Relaxed structures from a DFT study of CH3NCH adsorbed on Mo(321)

They can include metastable forms and reference structures, such as a clean host or a free molecule. Learned potentials proposed many of the starting structures, and made any amorphous part.

A slab (C2H4Mo66N), relaxed in rev-vdW-DF2 with the first 30 atoms held:
73
Lattice="9.9571 0 0 -1.9914 11.1768 0 0 0 25" pbc="T T F"
Mo 0 0 6
Mo 7.966 1.863 6
Mo 5.974 3.726 6
Mo 3.983 5.588 6
Mo 1.991 7.451 6
Mo 0 9.314 6
Mo 2.987 0.532 6.841
Mo 0.996 2.395 6.841
Mo 8.961 4.258 6.841
Mo 6.97 6.121 6.841
Mo 4.978 7.983 6.841
Mo 2.987 9.846 6.841
Mo 5.974 1.065 7.683
Mo 3.983 2.927 7.683
Mo 1.991 4.79 7.683
Mo 0 6.653 7.683
Mo 7.966 8.516 7.683
Mo 5.974 10.379 7.683
Mo 8.961 1.597 8.525
Mo 6.97 3.46 8.525
Mo 4.978 5.322 8.525
Mo 2.987 7.185 8.525
Mo 0.996 9.048 8.525
Mo -0.996 10.911 8.525
Mo 3.983 0.266 9.366
Mo 1.991 2.129 9.366
Mo 0 3.992 9.366
Mo 7.966 5.854 9.366
Mo 5.974 7.717 9.366
Mo 3.983 9.58 9.366
Mo 6.991 0.783 10.225
Mo 5 2.655 10.214
Mo 3.01 4.519 10.213
Mo 1.016 6.38 10.218
Mo -0.977 8.24 10.21
Mo 6.992 10.102 10.217
Mo 2.021 8.756 11.05
Mo 0.035 1.308 11.067
Mo 7.999 3.165 11.071
Mo 6.009 5.043 11.068
Mo 4.022 6.901 11.086
Mo 0.042 10.615 11.072
Mo 3.032 1.847 11.902
Mo 1.032 3.694 11.898
Mo -0.96 5.559 11.903
Mo 7.014 7.435 11.91
Mo 5.016 9.291 11.923
Mo 3.012 11.151 11.904
Mo 2.002 6.099 12.748
Mo 7.994 0.503 12.785
Mo 6 2.392 12.769
Mo 4.006 4.259 12.771
Mo 0.037 7.969 12.768
Mo 8.024 9.847 12.772
Mo 0.964 1.096 13.489
Mo 8.924 2.926 13.487
Mo 6.951 4.836 13.486
Mo 4.971 6.665 13.549
Mo 2.915 8.519 13.54
Mo 0.983 10.412 13.483
Mo 3.983 1.589 14.227
Mo 1.957 3.43 14.213
Mo -0.01 5.278 14.209
Mo 7.988 7.177 14.225
Mo 5.998 9.008 14.235
Mo 3.94 10.927 14.257
N 4.285 7.763 15.289
C 4.053 9.139 15.472
H 4.289 5.856 16.205
C 4.065 6.899 16.47
H 3.718 9.378 16.499
H 3.011 6.968 16.785
H 4.727 7.216 17.291

A slab (C2H4Mo66N), relaxed in rev-vdW-DF2 with the first 30 atoms held:
73
Lattice="9.9571 0 0 -1.9914 11.1768 0 0 0 25" pbc="T T F"
Mo 0 0 6
Mo 7.966 1.863 6
Mo 5.974 3.726 6
Mo 3.983 5.588 6
Mo 1.991 7.451 6
Mo 0 9.314 6
Mo 2.987 0.532 6.841
Mo 0.996 2.395 6.841
Mo 8.961 4.258 6.841
Mo 6.97 6.121 6.841
Mo 4.978 7.983 6.841
Mo 2.987 9.846 6.841
Mo 5.974 1.065 7.683
Mo 3.983 2.927 7.683
Mo 1.991 4.79 7.683
Mo 0 6.653 7.683
Mo 7.966 8.516 7.683
Mo 5.974 10.379 7.683
Mo 8.961 1.597 8.525
Mo 6.97 3.46 8.525
Mo 4.978 5.322 8.525
Mo 2.987 7.185 8.525
Mo 0.996 9.048 8.525
Mo -0.996 10.911 8.525
Mo 3.983 0.266 9.366
Mo 1.991 2.129 9.366
Mo 0 3.992 9.366
Mo 7.966 5.854 9.366
Mo 5.974 7.717 9.366
Mo 3.983 9.58 9.366
Mo 6.993 0.792 10.213
Mo 4.999 2.659 10.219
Mo 3.006 4.513 10.211
Mo 1.015 6.379 10.215
Mo -0.974 8.235 10.226
Mo 6.992 10.107 10.215
Mo 0.036 1.313 11.066
Mo 8.005 3.175 11.082
Mo 6.004 5.033 11.06
Mo 4.02 6.891 11.069
Mo 2.026 8.761 11.068
Mo 0.034 10.617 11.071
Mo 3.024 1.835 11.905
Mo 1.041 3.712 11.909
Mo -0.957 5.57 11.925
Mo 6.994 7.426 11.901
Mo 5.022 9.298 11.902
Mo 3.024 11.15 11.899
Mo 7.987 0.53 12.771
Mo 5.992 2.38 12.755
Mo 4.016 4.245 12.772
Mo 2.054 6.125 12.76
Mo 0.021 7.958 12.793
Mo 7.993 9.831 12.771
Mo 0.977 1.101 13.481
Mo 8.946 2.944 13.544
Mo 6.9 4.779 13.543
Mo 4.957 6.691 13.479
Mo 2.956 8.55 13.491
Mo 0.961 10.379 13.487
Mo 3.97 1.559 14.209
Mo 1.993 3.454 14.227
Mo 0.038 5.28 14.244
Mo 7.899 7.191 14.248
Mo 5.975 9.031 14.228
Mo 3.95 10.883 14.213
C 8.299 4.095 15.264
N 8.113 5.465 15.543
H 8.194 3.454 16.157
C 7.806 5.805 16.947
H 7.75 6.899 17.058
H 6.837 5.371 17.236
H 8.599 5.422 17.609

A slab (C2H4Mo66N), relaxed in rev-vdW-DF2 with the first 30 atoms held:
73
Lattice="9.9571 0 0 -1.9914 11.1768 0 0 0 25" pbc="T T F"
Mo 0 0 6
Mo 7.966 1.863 6
Mo 5.974 3.726 6
Mo 3.983 5.588 6
Mo 1.991 7.451 6
Mo 0 9.314 6
Mo 2.987 0.532 6.841
Mo 0.996 2.395 6.841
Mo 8.961 4.258 6.841
Mo 6.97 6.121 6.841
Mo 4.978 7.983 6.841
Mo 2.987 9.846 6.841
Mo 5.974 1.065 7.683
Mo 3.983 2.927 7.683
Mo 1.991 4.79 7.683
Mo 0 6.653 7.683
Mo 7.966 8.516 7.683
Mo 5.974 10.379 7.683
Mo 8.961 1.597 8.525
Mo 6.97 3.46 8.525
Mo 4.978 5.322 8.525
Mo 2.987 7.185 8.525
Mo 0.996 9.048 8.525
Mo -0.996 10.911 8.525
Mo 3.983 0.266 9.366
Mo 1.991 2.129 9.366
Mo 0 3.992 9.366
Mo 7.966 5.854 9.366
Mo 5.974 7.717 9.366
Mo 3.983 9.58 9.366
Mo 6.986 0.788 10.219
Mo 4.996 2.646 10.226
Mo 3.008 4.521 10.21
Mo 1.018 6.387 10.216
Mo -0.976 8.247 10.213
Mo 6.985 10.107 10.212
Mo 0.024 10.619 11.033
Mo 0.033 1.31 11.069
Mo 8.003 3.169 11.067
Mo 6.009 5.028 11.07
Mo 4.021 6.899 11.072
Mo 2.027 8.765 11.075
Mo 2.99 1.847 11.885
Mo 1.036 3.721 11.898
Mo -0.96 5.566 11.899
Mo 7.012 7.432 11.909
Mo 5.023 9.291 11.893
Mo 3.008 11.168 11.929
Mo 8.01 0.516 12.772
Mo 5.985 2.37 12.787
Mo 4.013 4.226 12.773
Mo 2.014 6.109 12.769
Mo 0.029 7.984 12.766
Mo 8.007 9.844 12.757
Mo 0.993 1.113 13.459
Mo 8.931 2.974 13.484
Mo 6.941 4.795 13.476
Mo 4.958 6.68 13.486
Mo 2.997 8.513 13.502
Mo 0.975 10.395 13.534
Mo 2.018 3.443 14.243
Mo -0.03 5.31 14.216
Mo 7.957 7.152 14.209
Mo 5.938 9.057 14.235
Mo 3.914 1.689 14.341
Mo 3.998 10.812 14.274
C 1.872 10.752 15.423
N 4.842 0.468 15.849
H 1.331 10.206 16.22
C 5.108 0.711 17.267
H 5.913 1.452 17.355
H 4.207 1.094 17.772
H 3.431 10.952 17.758

A slab (C2H4Mo66N), relaxed in rev-vdW-DF2 with the first 30 atoms held:
73
Lattice="9.9571 0 0 -1.9914 11.1768 0 0 0 25" pbc="T T F"
Mo 0 0 6
Mo 7.966 1.863 6
Mo 5.974 3.726 6
Mo 3.983 5.588 6
Mo 1.991 7.451 6
Mo 0 9.314 6
Mo 2.987 0.532 6.841
Mo 0.996 2.395 6.841
Mo 8.961 4.258 6.841
Mo 6.97 6.121 6.841
Mo 4.978 7.983 6.841
Mo 2.987 9.846 6.841
Mo 5.974 1.065 7.683
Mo 3.983 2.927 7.683
Mo 1.991 4.79 7.683
Mo 0 6.653 7.683
Mo 7.966 8.516 7.683
Mo 5.974 10.379 7.683
Mo 8.961 1.597 8.525
Mo 6.97 3.46 8.525
Mo 4.978 5.322 8.525
Mo 2.987 7.185 8.525
Mo 0.996 9.048 8.525
Mo -0.996 10.911 8.525
Mo 3.983 0.266 9.366
Mo 1.991 2.129 9.366
Mo 0 3.992 9.366
Mo 7.966 5.854 9.366
Mo 5.974 7.717 9.366
Mo 3.983 9.58 9.366
Mo 6.991 0.792 10.215
Mo 5.001 2.654 10.21
Mo 3.005 4.518 10.23
Mo 1.019 6.377 10.22
Mo -0.98 8.239 10.217
Mo 6.988 10.105 10.214
Mo 0.037 1.304 11.071
Mo 8.008 3.167 11.071
Mo 6.01 5.045 11.077
Mo 4.022 6.888 11.078
Mo 2.024 8.761 11.067
Mo 0.035 10.622 11.064
Mo 3.023 1.82 11.893
Mo 1.023 3.704 11.921
Mo -0.971 5.578 11.895
Mo 7.011 7.443 11.905
Mo 5.014 9.289 11.909
Mo 3.027 11.169 11.902
Mo 7.982 0.523 12.766
Mo 6.006 2.394 12.775
Mo 4.022 4.21 12.773
Mo 2.014 6.151 12.778
Mo 0.021 7.975 12.765
Mo 7.983 9.848 12.777
Mo 0.959 1.042 13.499
Mo 8.981 2.946 13.492
Mo 6.981 4.817 13.476
Mo 4.91 6.674 13.545
Mo 2.958 8.617 13.469
Mo 0.956 10.414 13.496
Mo 3.948 1.55 14.242
Mo 2.062 3.407 14.243
Mo -0.048 5.37 14.237
Mo 7.934 7.15 14.225
Mo 5.931 9.023 14.221
Mo 3.965 10.917 14.229
C 3.277 5.353 14.57
N 1.942 5.412 15.132
H 4.035 5.544 15.378
H 2.169 7.086 16.409
C 1.87 6.025 16.468
H 0.835 5.971 16.845
H 2.53 5.49 17.172

A slab (C2H4Mo66N), relaxed in rev-vdW-DF2 with the first 30 atoms held:
73
Lattice="9.9571 0 0 -1.9914 11.1768 0 0 0 25" pbc="T T F"
Mo 0 0 6
Mo 7.966 1.863 6
Mo 5.974 3.726 6
Mo 3.983 5.588 6
Mo 1.991 7.451 6
Mo 0 9.314 6
Mo 2.987 0.532 6.841
Mo 0.996 2.395 6.841
Mo 8.961 4.258 6.841
Mo 6.97 6.121 6.841
Mo 4.978 7.983 6.841
Mo 2.987 9.846 6.841
Mo 5.974 1.065 7.683
Mo 3.983 2.927 7.683
Mo 1.991 4.79 7.683
Mo 0 6.653 7.683
Mo 7.966 8.516 7.683
Mo 5.974 10.379 7.683
Mo 8.961 1.597 8.525
Mo 6.97 3.46 8.525
Mo 4.978 5.322 8.525
Mo 2.987 7.185 8.525
Mo 0.996 9.048 8.525
Mo -0.996 10.911 8.525
Mo 3.983 0.266 9.366
Mo 1.991 2.129 9.366
Mo 0 3.992 9.366
Mo 7.966 5.854 9.366
Mo 5.974 7.717 9.366
Mo 3.983 9.58 9.366
Mo 6.986 0.791 10.217
Mo 4.997 2.656 10.217
Mo 3.009 4.517 10.22
Mo 1.02 6.383 10.219
Mo -0.978 8.244 10.216
Mo 6.971 10.109 10.173
Mo 0.034 1.307 11.068
Mo 7.999 3.167 11.067
Mo 6.011 5.029 11.075
Mo 4.024 6.896 11.078
Mo 2.03 8.769 11.083
Mo 0.044 10.615 11.058
Mo 3.019 1.829 11.913
Mo 1.033 3.707 11.908
Mo -0.956 5.546 11.893
Mo 6.993 7.434 11.916
Mo 5.009 9.308 11.892
Mo 3.03 11.162 11.91
Mo 7.978 9.858 12.696
Mo 7.986 0.504 12.771
Mo 5.988 2.389 12.779
Mo 4.001 4.24 12.77
Mo 2.023 6.111 12.784
Mo 0.037 7.933 12.781
Mo 0.947 1.135 13.491
Mo 8.918 2.952 13.493
Mo 6.937 4.776 13.491
Mo 5.003 6.692 13.501
Mo 3.007 8.548 13.49
Mo 0.891 10.378 13.546
Mo 3.937 1.564 14.22
Mo 1.969 3.437 14.223
Mo -0.042 5.294 14.241
Mo 8.037 7.174 14.232
Mo 3.977 10.863 14.236
Mo 5.96 9.09 14.317
C -0.997 9.354 14.577
H -0.086 9.588 15.237
N 7.862 8.98 15.412
C 8.005 9.151 16.863
H 8.066 10.224 17.113
H -1.043 8.645 17.231
H 7.131 8.715 17.367
